Relaxed structures: Pm-3m CsHgF3(100) on Ia-3 In2O3(100)

5 cells of CsHgF3(100) on 1 of In2O3(100), with [02-1] along [001]; the film is strained by −0.7% and −0.7% in the plane and +0.9% along its normal. The learned potential PET-MAD placed the film on the substrate, for up to three pairs of terminations. DFT then relaxed up to 6 Å on each side of the interface, with the rest of the substrate held and the rest of the film rigid, and the same atoms of each slab alone.

The strained slab of Pm-3m CsHgF3(100) alone (25 Cs, 75 F and 25 Hg atoms), relaxed in r2SCAN+rVV10:
125
Lattice="10.1503 0 0 0 10.1503 0 0 0 34.56" pbc="T T F"
Hg 1.865 0.679 6.954
F 6.938 0.675 6.961
F 9.985 1.691 6.962
F 2.88 2.712 6.963
Hg 7.955 2.706 6.954
F 5.927 3.722 6.964
Hg 3.895 4.739 6.955
F 8.971 4.735 6.964
F 1.865 5.755 6.965
F 4.909 6.77 6.96
Hg 9.985 6.767 6.954
F 7.955 7.779 6.965
F 0.847 8.798 6.964
Hg 5.924 8.797 6.954
F 3.891 9.816 6.964
F 1.864 0.678 9.244
Cs 4.911 1.694 9.238
F 7.956 2.703 9.244
Cs 0.851 3.724 9.238
F 3.898 4.738 9.244
Cs 6.942 5.752 9.237
F 9.986 6.765 9.245
Cs 2.879 7.784 9.238
F 5.924 8.795 9.244
Cs 8.972 9.811 9.238
Hg 1.868 0.677 11.545
F 6.943 0.677 11.545
F 9.988 1.692 11.545
F 2.883 2.707 11.545
Hg 7.958 2.707 11.545
F 5.928 3.722 11.545
Hg 3.898 4.737 11.545
F 8.973 4.737 11.545
F 1.868 5.752 11.545
F 4.913 6.767 11.545
Hg 9.988 6.767 11.545
F 7.958 7.782 11.545
F 0.853 8.797 11.545
Hg 5.928 8.797 11.545
F 3.898 9.813 11.545
F 1.868 0.677 13.851
Cs 4.913 1.692 13.851
F 7.958 2.707 13.851
Cs 0.853 3.722 13.851
F 3.898 4.737 13.851
Cs 6.943 5.752 13.851
F 9.988 6.767 13.851
Cs 2.883 7.782 13.851
F 5.928 8.797 13.851
Cs 8.973 9.813 13.851
Hg 1.868 0.677 16.156
F 6.943 0.677 16.156
F 9.988 1.692 16.156
F 2.883 2.707 16.156
Hg 7.958 2.707 16.156
F 5.928 3.722 16.156
Hg 3.898 4.737 16.156
F 8.973 4.737 16.156
F 1.868 5.752 16.156
F 4.913 6.767 16.156
Hg 9.988 6.767 16.156
F 7.958 7.782 16.156
F 0.853 8.797 16.156
Hg 5.928 8.797 16.156
F 3.898 9.813 16.156
F 1.868 0.677 18.462
Cs 4.913 1.692 18.462
F 7.958 2.707 18.462
Cs 0.853 3.722 18.462
F 3.898 4.737 18.462
Cs 6.943 5.752 18.462
F 9.988 6.767 18.462
Cs 2.883 7.782 18.462
F 5.928 8.797 18.462
Cs 8.973 9.813 18.462
Hg 1.868 0.677 20.768
F 6.943 0.677 20.768
F 9.988 1.692 20.768
F 2.883 2.707 20.768
Hg 7.958 2.707 20.768
F 5.928 3.722 20.768
Hg 3.898 4.737 20.768
F 8.973 4.737 20.768
F 1.868 5.752 20.768
F 4.913 6.767 20.768
Hg 9.988 6.767 20.768
F 7.958 7.782 20.768
F 0.853 8.797 20.768
Hg 5.928 8.797 20.768
F 3.898 9.813 20.768
Cs 4.912 1.697 23.03
Cs 0.852 3.727 23.03
Cs 6.942 5.757 23.03
Cs 2.882 7.787 23.03
Cs 8.973 9.818 23.03
F 1.867 0.681 23.07
F 7.957 2.711 23.07
F 3.897 4.741 23.07
F 9.987 6.771 23.07
F 5.927 8.801 23.07
F 6.94 0.682 25.331
F 9.996 1.708 25.331
F 2.879 2.712 25.331
F 5.936 3.738 25.331
F 8.97 4.742 25.331
F 1.875 5.768 25.331
F 4.91 6.772 25.331
F 7.966 7.798 25.331
F 0.849 8.802 25.331
F 3.905 9.828 25.331
Hg 1.868 0.678 25.378
Hg 7.958 2.708 25.378
Hg 3.898 4.738 25.378
Hg 9.988 6.768 25.378
Hg 5.928 8.798 25.378
Cs 4.915 1.7 27.448
Cs 0.854 3.73 27.448
Cs 6.945 5.76 27.448
Cs 2.885 7.79 27.448
Cs 8.975 9.82 27.448
F 1.858 0.678 27.639
F 7.949 2.708 27.639
F 3.888 4.738 27.639
F 9.979 6.768 27.639
F 5.919 8.798 27.639

The interface (25 Cs, 75 F, 25 Hg, 64 In and 96 O atoms), relaxed in r2SCAN+rVV10:
285
Lattice="10.1503 0 0 0 10.1503 0 0 0 57.6" pbc="T T F"
O 6.409 3.886 6.584
O 8.836 6.259 6.584
In 5.575 2.577 7.792
In 7.619 5.078 7.816
In 9.663 7.572 7.793
In 2.544 0 8.345
O 3.721 1.761 8.486
O 1.368 8.387 8.484
O 8.963 3.626 8.827
O 6.267 6.527 8.824
O 8.681 9.07 8.848
O 6.556 1.081 8.851
O 1.162 1.143 9.331
O 3.92 9.009 9.337
O 6.185 3.774 9.435
O 9.039 6.376 9.431
In 7.704 2.471 10.096
In 7.526 7.684 10.094
In 5.189 0.315 10.198
In 2.545 2.448 10.248
In 2.536 7.704 10.249
In 10.041 9.839 10.198
In 9.93 4.764 10.279
In 5.3 5.39 10.276
O 3.901 3.886 11.112
O 1.177 6.267 11.114
O 9.044 1.218 11.198
O 6.186 8.935 11.198
O 3.561 1.08 11.503
O 1.169 3.529 11.451
O 3.909 6.622 11.451
O 1.516 9.072 11.503
O 8.54 3.906 11.631
O 6.691 6.246 11.629
O 6.309 1.545 11.655
O 8.921 8.608 11.655
In 7.613 0.001 12.414
In 2.538 5.075 12.36
In 4.769 2.532 12.717
In 9.796 2.534 12.734
In 0.306 7.62 12.718
In 5.43 7.617 12.733
In 2.538 0 13.077
In 7.613 5.076 13.107
O 1.201 1.568 13.835
O 6.276 3.507 13.835
O 8.949 6.643 13.835
O 3.874 8.582 13.835
O 8.582 1.111 13.926
O 3.507 3.964 13.926
O 1.568 6.186 13.926
O 6.643 9.04 13.926
O 3.964 1.201 14.293
O 9.04 3.874 14.293
O 6.186 6.276 14.293
O 1.111 8.949 14.293
In 0 0.34 15.262
In 2.538 2.538 15.262
In 7.613 2.538 15.262
In 5.075 4.735 15.262
In 0 5.415 15.262
In 2.538 7.613 15.262
In 7.613 7.613 15.262
In 5.075 9.81 15.262
O 6.186 1.201 16.232
O 1.111 3.874 16.232
O 3.964 6.276 16.232
O 9.04 8.949 16.232
O 1.568 1.111 16.599
O 6.643 3.964 16.599
O 8.582 6.186 16.599
O 3.507 9.04 16.599
O 8.949 1.568 16.689
O 3.874 3.507 16.689
O 1.201 6.643 16.689
O 6.276 8.582 16.689
In 7.613 0 17.46
In 2.538 5.075 17.46
In 0.34 2.538 17.8
In 5.415 2.538 17.8
In 4.735 7.613 17.8
In 9.81 7.613 17.8
In 2.538 0 18.14
In 7.613 5.075 18.14
O 3.874 1.568 18.911
O 8.949 3.507 18.911
O 6.276 6.643 18.911
O 1.201 8.582 18.911
O 6.643 1.111 19.001
O 1.568 3.964 19.001
O 3.507 6.186 19.001
O 8.582 9.04 19.001
O 1.111 1.201 19.368
O 6.186 3.874 19.368
O 9.04 6.276 19.368
O 3.964 8.949 19.368
In 5.075 0.34 20.337
In 2.538 2.538 20.337
In 7.613 2.538 20.337
In 0 4.735 20.337
In 5.075 5.415 20.337
In 2.538 7.613 20.337
In 7.613 7.613 20.337
In 0 9.81 20.337
O 9.04 1.201 21.307
O 3.964 3.874 21.307
O 1.111 6.276 21.307
O 6.186 8.949 21.307
O 3.507 1.111 21.674
O 8.582 3.964 21.674
O 6.643 6.186 21.674
O 1.568 9.04 21.674
O 6.276 1.568 21.764
O 1.201 3.507 21.764
O 3.874 6.643 21.764
O 8.949 8.582 21.764
In 7.611 0.002 22.503
In 2.537 5.074 22.489
In 4.72 2.526 22.881
In 9.848 2.523 22.885
In 0.351 7.629 22.883
In 5.382 7.633 22.882
In 2.518 0.008 23.223
In 7.62 5.09 23.239
O 8.64 1.079 24.017
O 1.214 1.565 24.027
O 3.459 3.927 23.988
O 1.609 6.223 23.991
O 3.842 8.593 23.997
O 6.585 9.076 24.011
O 6.248 3.55 24.101
O 8.981 6.639 24.148
O 3.954 1.193 24.414
O 1.08 8.957 24.434
O 8.986 3.893 24.477
O 6.256 6.287 24.481
In 7.602 2.4 25.294
In 4.891 4.816 25.294
In 0.187 5.36 25.321
In 7.614 7.798 25.326
In 0.008 0.324 25.466
In 2.623 2.463 25.515
In 2.472 7.661 25.483
In 4.996 9.825 25.451
O 6.266 1.149 26.213
O 1.108 3.769 26.277
O 3.996 6.399 26.287
O 8.91 9.033 26.371
O 3.95 3.611 26.718
O 1.522 1.057 26.818
O 8.892 1.67 26.842
O 1.157 6.542 26.758
O 6.25 8.55 26.801
O 3.469 9.057 26.804
In 7.525 0.053 27.505
In 2.589 5.089 27.507
In 0.343 2.521 27.912
In 4.749 7.744 28.008
Hg 2.011 9.695 28.431
O 1.679 3.809 28.885
O 3.648 6.231 28.906
F 6.3 0.849 29.073
F 8.869 3.386 29.111
F 6.444 7.398 29.364
F 8.463 9.693 29.352
F 0.621 1.281 29.585
F 4.056 8.982 29.581
Hg 8.877 7.739 29.971
F 0.963 8.591 29.951
Hg 7.129 2.555 30.132
F 9.561 5.912 30.585
Hg 1.014 3.992 30.734
Hg 4.384 6.069 30.736
F 5.833 4.121 30.817
F 2.691 5.008 32.03
Cs 5.768 9.308 32.103
F 7.057 1.924 32.331
Cs 9.952 0.736 32.389
F 8.696 8.152 32.449
F 2.799 0.018 32.616
Cs 3.962 2.679 32.611
F 0.171 3.687 32.579
F 5.22 6.454 32.579
Cs 1.595 7.461 32.555
Cs 7.814 5.137 32.771
F 4.802 0.998 34.834
F 1.757 2.013 34.834
Hg 6.832 2.013 34.834
F 8.862 3.028 34.834
Hg 0.742 4.043 34.834
F 5.817 4.043 34.834
F 2.772 5.058 34.834
Hg 4.802 6.073 34.834
F 9.877 6.073 34.834
F 6.832 7.088 34.834
F 3.787 8.103 34.834
Hg 8.862 8.103 34.834
F 0.742 9.118 34.834
Hg 2.772 10.133 34.834
F 7.847 10.133 34.834
Cs 9.877 0.998 37.139
F 6.832 2.013 37.139
Cs 3.787 3.028 37.139
F 0.742 4.043 37.139
Cs 7.847 5.058 37.139
F 4.802 6.073 37.139
Cs 1.757 7.088 37.139
F 8.862 8.103 37.139
Cs 5.817 9.118 37.139
F 2.772 10.133 37.139
F 4.802 0.998 39.445
F 1.757 2.013 39.445
Hg 6.832 2.013 39.445
F 8.862 3.028 39.445
Hg 0.742 4.043 39.445
F 5.817 4.043 39.445
F 2.772 5.058 39.445
Hg 4.802 6.073 39.445
F 9.877 6.073 39.445
F 6.832 7.088 39.445
F 3.787 8.103 39.445
Hg 8.862 8.103 39.445
F 0.742 9.118 39.445
Hg 2.772 10.133 39.445
F 7.847 10.133 39.445
Cs 9.877 0.998 41.751
F 6.832 2.013 41.751
Cs 3.787 3.028 41.751
F 0.742 4.043 41.751
Cs 7.847 5.058 41.751
F 4.802 6.073 41.751
Cs 1.757 7.088 41.751
F 8.862 8.103 41.751
Cs 5.817 9.118 41.751
F 2.772 10.133 41.751
F 4.802 0.998 44.057
F 1.757 2.013 44.057
Hg 6.832 2.013 44.057
F 8.862 3.028 44.057
Hg 0.742 4.043 44.057
F 5.817 4.043 44.057
F 2.772 5.058 44.057
Hg 4.802 6.073 44.057
F 9.877 6.073 44.057
F 6.832 7.088 44.057
F 3.787 8.103 44.057
Hg 8.862 8.103 44.057
F 0.742 9.118 44.057
Hg 2.772 10.133 44.057
F 7.847 10.133 44.057
Cs 9.876 0.993 46.319
Cs 3.786 3.023 46.319
Cs 7.846 5.053 46.319
Cs 1.756 7.083 46.319
Cs 5.816 9.113 46.319
F 6.831 2.009 46.359
F 0.741 4.039 46.359
F 4.801 6.069 46.359
F 8.861 8.099 46.359
F 2.771 10.129 46.359
F 4.809 0.982 48.619
F 1.753 2.008 48.62
F 8.869 3.012 48.619
F 5.813 4.038 48.62
F 2.779 5.042 48.619
F 9.873 6.068 48.62
F 6.839 7.072 48.619
F 3.783 8.098 48.62
F 0.749 9.102 48.619
F 7.843 10.128 48.62
Hg 6.832 2.012 48.666
Hg 0.741 4.042 48.666
Hg 4.801 6.072 48.666
Hg 8.862 8.102 48.666
Hg 2.771 10.132 48.666
Cs 9.878 0.99 50.737
Cs 3.788 3.02 50.737
Cs 7.848 5.05 50.737
Cs 1.758 7.08 50.737
Cs 5.818 9.11 50.737
F 6.822 2.012 50.927
F 0.732 4.042 50.927
F 4.792 6.072 50.927
F 8.852 8.102 50.927
F 2.762 10.132 50.927

The interface (25 Cs, 75 F, 25 Hg, 64 In and 96 O atoms), relaxed in r2SCAN+rVV10:
285
Lattice="10.1503 0 0 0 10.1503 0 0 0 57.6" pbc="T T F"
O 9.063 6.175 6.938
In 9.81 7.582 8.147
In 8.007 5.124 8.356
In 4.911 7.549 8.465
O 1.586 8.314 8.59
In 2.464 0.05 8.679
O 6.762 7.004 8.699
O 3.758 1.6 9.043
O 6.848 0.972 9.238
O 9.254 3.575 9.153
O 3.711 6.112 9.244
O 8.887 9.05 9.235
O 6.502 4.15 9.427
O 4.015 9.008 9.545
O 1.096 1.173 9.688
O 9.12 6.37 9.817
In 7.719 2.528 10.264
In 5.231 0.528 10.379
In 2.558 7.486 10.492
In 7.685 7.775 10.541
In 2.567 2.405 10.61
In 5.186 5.231 10.578
In 10.044 4.728 10.69
In 10.078 9.917 10.663
O 3.969 3.799 11.481
O 1.167 6.225 11.5
O 6.163 8.992 11.46
O 9.011 1.278 11.552
O 1.588 8.976 11.745
O 6.661 6.248 11.797
O 3.58 1.018 11.86
O 6.303 1.668 11.92
O 1.238 3.496 11.853
O 8.538 3.937 11.923
O 3.912 6.586 11.945
O 8.939 8.676 12.077
In 7.537 0.091 12.723
In 2.576 5.068 12.732
In 5.429 7.638 13.029
In 4.767 2.494 13.08
In 9.784 2.545 13.078
In 0.34 7.61 13.061
In 7.593 5.089 13.396
In 2.547 10.12 13.386
O 8.582 1.111 14.249
O 1.201 1.568 14.159
O 6.276 3.507 14.159
O 3.507 3.964 14.249
O 1.568 6.186 14.249
O 8.949 6.643 14.159
O 3.874 8.582 14.159
O 6.643 9.04 14.249
O 3.964 1.201 14.616
O 9.04 3.874 14.616
O 6.186 6.276 14.616
O 1.111 8.949 14.616
In 0 0.34 15.586
In 2.538 2.538 15.586
In 7.613 2.538 15.586
In 5.075 4.735 15.586
In 0 5.415 15.586
In 2.538 7.613 15.586
In 7.613 7.613 15.586
In 5.075 9.81 15.586
O 6.186 1.201 16.555
O 1.111 3.874 16.555
O 3.964 6.276 16.555
O 9.04 8.949 16.555
O 1.568 1.111 16.922
O 6.643 3.964 16.922
O 8.582 6.186 16.922
O 3.507 9.04 16.922
O 8.949 1.568 17.012
O 3.874 3.507 17.012
O 1.201 6.643 17.012
O 6.276 8.582 17.012
In 7.613 0 17.783
In 2.538 5.075 17.783
In 0.34 2.538 18.123
In 5.415 2.538 18.123
In 4.735 7.613 18.123
In 9.81 7.613 18.123
In 2.538 0 18.463
In 7.613 5.075 18.463
O 3.874 1.568 19.234
O 8.949 3.507 19.234
O 6.276 6.643 19.234
O 1.201 8.582 19.234
O 6.643 1.111 19.324
O 1.568 3.964 19.324
O 3.507 6.186 19.324
O 8.582 9.04 19.324
O 1.111 1.201 19.691
O 6.186 3.874 19.691
O 9.04 6.276 19.691
O 3.964 8.949 19.691
In 5.075 0.34 20.661
In 2.538 2.538 20.661
In 7.613 2.538 20.661
In 0 4.735 20.661
In 5.075 5.415 20.661
In 2.538 7.613 20.661
In 7.613 7.613 20.661
In 0 9.81 20.661
O 9.04 1.201 21.63
O 3.964 3.874 21.63
O 1.111 6.276 21.63
O 6.186 8.949 21.63
O 3.507 1.111 21.997
O 8.582 3.964 21.997
O 6.643 6.186 21.997
O 1.568 9.04 21.997
O 6.276 1.568 22.088
O 1.201 3.507 22.088
O 3.874 6.643 22.088
O 8.949 8.582 22.088
In 7.603 0.034 22.861
In 2.571 5.053 22.858
In 4.718 2.504 23.231
In 9.814 2.543 23.209
In 0.367 7.618 23.177
In 5.383 7.645 23.188
In 7.556 5.055 23.533
In 2.594 10.088 23.542
O 1.223 1.515 24.224
O 6.243 3.514 24.294
O 1.623 6.216 24.322
O 3.851 8.511 24.328
O 3.501 3.903 24.44
O 8.936 6.635 24.367
O 6.562 9.135 24.356
O 8.569 1.164 24.471
O 1.133 8.899 24.708
O 3.989 1.144 24.802
O 8.978 3.904 24.763
O 6.181 6.309 24.758
In 0.123 5.387 25.537
In 0.06 0.278 25.62
In 7.602 7.762 25.56
In 4.99 4.827 25.743
In 2.544 2.401 25.777
In 7.551 2.586 25.772
In 2.493 7.607 25.887
In 4.92 9.664 25.924
O 1.076 3.79 26.458
O 9.043 8.987 26.552
O 6.139 1.135 26.815
O 3.707 6.062 26.79
O 6.528 4.027 27
O 1.344 1.085 27.058
O 0.883 6.597 27.077
O 6.374 8.453 27.103
O 3.368 9.029 27.113
O 8.623 1.777 27.549
O 3.595 3.31 27.459
In 7.655 10.014 27.672
In 2.197 5.082 27.876
In 0.328 2.526 28.119
In 5.408 2.656 28.103
Cs 1.313 9.016 29.133
O 0.874 4.124 29.22
Cs 8.76 5.912 29.295
Cs 5.059 7.65 29.461
F 4.981 1.192 29.567
F 8.101 9.16 29.562
F 5.986 3.9 29.818
F 2.638 6.204 29.77
F 0.324 1.504 30.123
Cs 7.573 1.6 30.64
Cs 3.219 3.337 30.634
F 0.125 7.371 31.683
F 7.219 6.674 31.766
F 3.193 8.573 31.812
Hg 2.215 6.501 32.032
Hg 4.316 0.371 32.134
Hg 0.299 2.47 32.135
F 8.464 3.814 32.145
Hg 6.338 4.557 32.129
Hg 8.389 8.551 32.07
F 6.28 9.534 32.12
F 4.342 5.53 32.29
F 9.339 0.359 32.527
F 2.357 1.328 32.462
F 5.396 2.41 32.486
F 1.331 4.446 32.565
F 2.271 6.639 34.344
F 0.183 2.459 34.388
F 6.416 4.552 34.42
Cs 5.325 7.519 34.425
F 8.341 8.418 34.397
F 4.357 0.284 34.453
Cs 9.411 5.518 34.46
Cs 1.274 9.533 34.468
Cs 7.357 1.418 34.585
Cs 3.339 3.471 34.576
Hg 4.324 0.417 36.706
F 9.399 0.417 36.706
F 2.294 1.432 36.706
Hg 0.264 2.447 36.706
F 5.339 2.447 36.706
F 8.384 3.462 36.706
F 1.279 4.477 36.706
Hg 6.354 4.477 36.706
F 4.324 5.492 36.706
Hg 2.294 6.507 36.706
F 7.369 6.507 36.706
F 0.264 7.522 36.706
F 3.309 8.537 36.706
Hg 8.384 8.537 36.706
F 6.354 9.552 36.706
F 4.324 0.417 39.011
Cs 7.369 1.432 39.011
F 0.264 2.447 39.011
Cs 3.309 3.462 39.011
F 6.354 4.477 39.011
Cs 9.399 5.492 39.011
F 2.294 6.507 39.011
Cs 5.339 7.522 39.011
F 8.384 8.537 39.011
Cs 1.279 9.552 39.011
Hg 4.324 0.417 41.317
F 9.399 0.417 41.317
F 2.294 1.432 41.317
Hg 0.264 2.447 41.317
F 5.339 2.447 41.317
F 8.384 3.462 41.317
F 1.279 4.477 41.317
Hg 6.354 4.477 41.317
F 4.324 5.492 41.317
Hg 2.294 6.507 41.317
F 7.369 6.507 41.317
F 0.264 7.522 41.317
F 3.309 8.537 41.317
Hg 8.384 8.537 41.317
F 6.354 9.552 41.317
F 4.324 0.417 43.623
Cs 7.369 1.432 43.623
F 0.264 2.447 43.623
Cs 3.309 3.462 43.623
F 6.354 4.477 43.623
Cs 9.399 5.492 43.623
F 2.294 6.507 43.623
Cs 5.339 7.522 43.623
F 8.384 8.537 43.623
Cs 1.279 9.552 43.623
Hg 4.324 0.417 45.929
F 9.399 0.417 45.929
F 2.294 1.432 45.929
Hg 0.264 2.447 45.929
F 5.339 2.447 45.929
F 8.384 3.462 45.929
F 1.279 4.477 45.929
Hg 6.354 4.477 45.929
F 4.324 5.492 45.929
Hg 2.294 6.507 45.929
F 7.369 6.507 45.929
F 0.264 7.522 45.929
F 3.309 8.537 45.929
Hg 8.384 8.537 45.929
F 6.354 9.552 45.929
F 4.325 0.423 48.218
F 0.265 2.453 48.218
F 6.355 4.483 48.218
F 2.295 6.513 48.218
F 8.385 8.543 48.218
Cs 7.371 1.437 48.282
Cs 3.311 3.467 48.282
Cs 9.401 5.497 48.282
Cs 5.341 7.527 48.282
Cs 1.28 9.557 48.282
Hg 4.322 0.422 50.548
F 9.399 0.423 50.537
F 2.294 1.443 50.537
Hg 0.262 2.452 50.548
F 5.339 2.453 50.537
F 8.384 3.473 50.537
F 1.279 4.483 50.537
Hg 6.352 4.482 50.548
F 4.324 5.503 50.537
Hg 2.292 6.512 50.548
F 7.369 6.513 50.537
F 0.264 7.533 50.537
F 3.309 8.543 50.537
Hg 8.382 8.542 50.548
F 6.354 9.563 50.537

The strained slab of Pm-3m CsHgF3(100) alone (25 Cs, 75 F and 25 Hg atoms), relaxed in r2SCAN+rVV10:
125
Lattice="10.1503 0 0 0 10.1503 0 0 0 34.56" pbc="T T F"
F 4.317 0.42 6.951
F 0.265 2.44 6.951
F 6.351 4.477 6.951
F 2.293 6.508 6.951
F 8.384 8.533 6.95
Cs 7.372 1.428 7.147
Cs 3.311 3.456 7.147
Cs 9.399 5.49 7.147
Cs 5.339 7.517 7.147
Cs 1.28 9.552 7.148
Hg 4.325 0.414 9.199
Hg 0.265 2.444 9.199
Hg 6.356 4.474 9.198
Hg 2.295 6.505 9.198
Hg 8.386 8.534 9.198
F 9.396 0.416 9.26
F 2.293 1.425 9.265
F 5.342 2.444 9.26
F 8.384 3.455 9.255
F 1.279 4.475 9.258
F 4.324 5.485 9.258
F 7.372 6.504 9.26
F 0.265 7.518 9.262
F 3.312 8.533 9.262
F 6.353 9.545 9.254
F 4.329 0.412 11.501
Cs 7.372 1.429 11.536
F 0.265 2.444 11.501
Cs 3.312 3.459 11.537
F 6.357 4.472 11.5
Cs 9.402 5.489 11.536
F 2.296 6.501 11.5
Cs 5.343 7.519 11.536
F 8.385 8.533 11.501
Cs 1.282 9.548 11.536
Hg 4.329 0.412 13.796
F 9.404 0.412 13.796
F 2.299 1.427 13.796
Hg 0.269 2.442 13.796
F 5.344 2.442 13.796
F 8.389 3.457 13.796
F 1.284 4.473 13.796
Hg 6.359 4.473 13.796
F 4.329 5.488 13.796
Hg 2.299 6.503 13.796
F 7.374 6.503 13.796
F 0.269 7.518 13.796
F 3.314 8.533 13.796
Hg 8.389 8.533 13.796
F 6.359 9.548 13.796
F 4.329 0.412 16.101
Cs 7.374 1.427 16.101
F 0.269 2.442 16.101
Cs 3.314 3.457 16.101
F 6.359 4.473 16.101
Cs 9.404 5.488 16.101
F 2.299 6.503 16.101
Cs 5.344 7.518 16.101
F 8.389 8.533 16.101
Cs 1.284 9.548 16.101
Hg 4.329 0.412 18.407
F 9.404 0.412 18.407
F 2.299 1.427 18.407
Hg 0.269 2.442 18.407
F 5.344 2.442 18.407
F 8.389 3.457 18.407
F 1.284 4.473 18.407
Hg 6.359 4.473 18.407
F 4.329 5.488 18.407
Hg 2.299 6.503 18.407
F 7.374 6.503 18.407
F 0.269 7.518 18.407
F 3.314 8.533 18.407
Hg 8.389 8.533 18.407
F 6.359 9.548 18.407
F 4.329 0.412 20.713
Cs 7.374 1.427 20.713
F 0.269 2.442 20.713
Cs 3.314 3.457 20.713
F 6.359 4.473 20.713
Cs 9.404 5.488 20.713
F 2.299 6.503 20.713
Cs 5.344 7.518 20.713
F 8.389 8.533 20.713
Cs 1.284 9.548 20.713
Hg 4.329 0.412 23.019
F 9.404 0.412 23.019
F 2.299 1.427 23.019
Hg 0.269 2.442 23.019
F 5.344 2.442 23.019
F 8.389 3.457 23.019
F 1.284 4.473 23.019
Hg 6.359 4.473 23.019
F 4.329 5.488 23.019
Hg 2.299 6.503 23.019
F 7.374 6.503 23.019
F 0.269 7.518 23.019
F 3.314 8.533 23.019
Hg 8.389 8.533 23.019
F 6.359 9.548 23.019
F 4.33 0.419 25.307
F 0.27 2.449 25.307
F 6.36 4.479 25.307
F 2.3 6.509 25.307
F 8.39 8.539 25.307
Cs 7.376 1.433 25.371
Cs 3.316 3.463 25.371
Cs 9.406 5.493 25.371
Cs 5.346 7.523 25.371
Cs 1.286 9.553 25.371
Hg 4.327 0.418 27.638
F 9.405 0.419 27.627
F 2.299 1.438 27.627
Hg 0.267 2.448 27.638
F 5.344 2.449 27.627
F 8.389 3.469 27.627
F 1.284 4.479 27.627
Hg 6.357 4.478 27.638
F 4.329 5.498 27.627
Hg 2.297 6.508 27.638
F 7.375 6.509 27.627
F 0.269 7.529 27.627
F 3.314 8.539 27.627
Hg 8.387 8.538 27.638
F 6.359 9.559 27.627
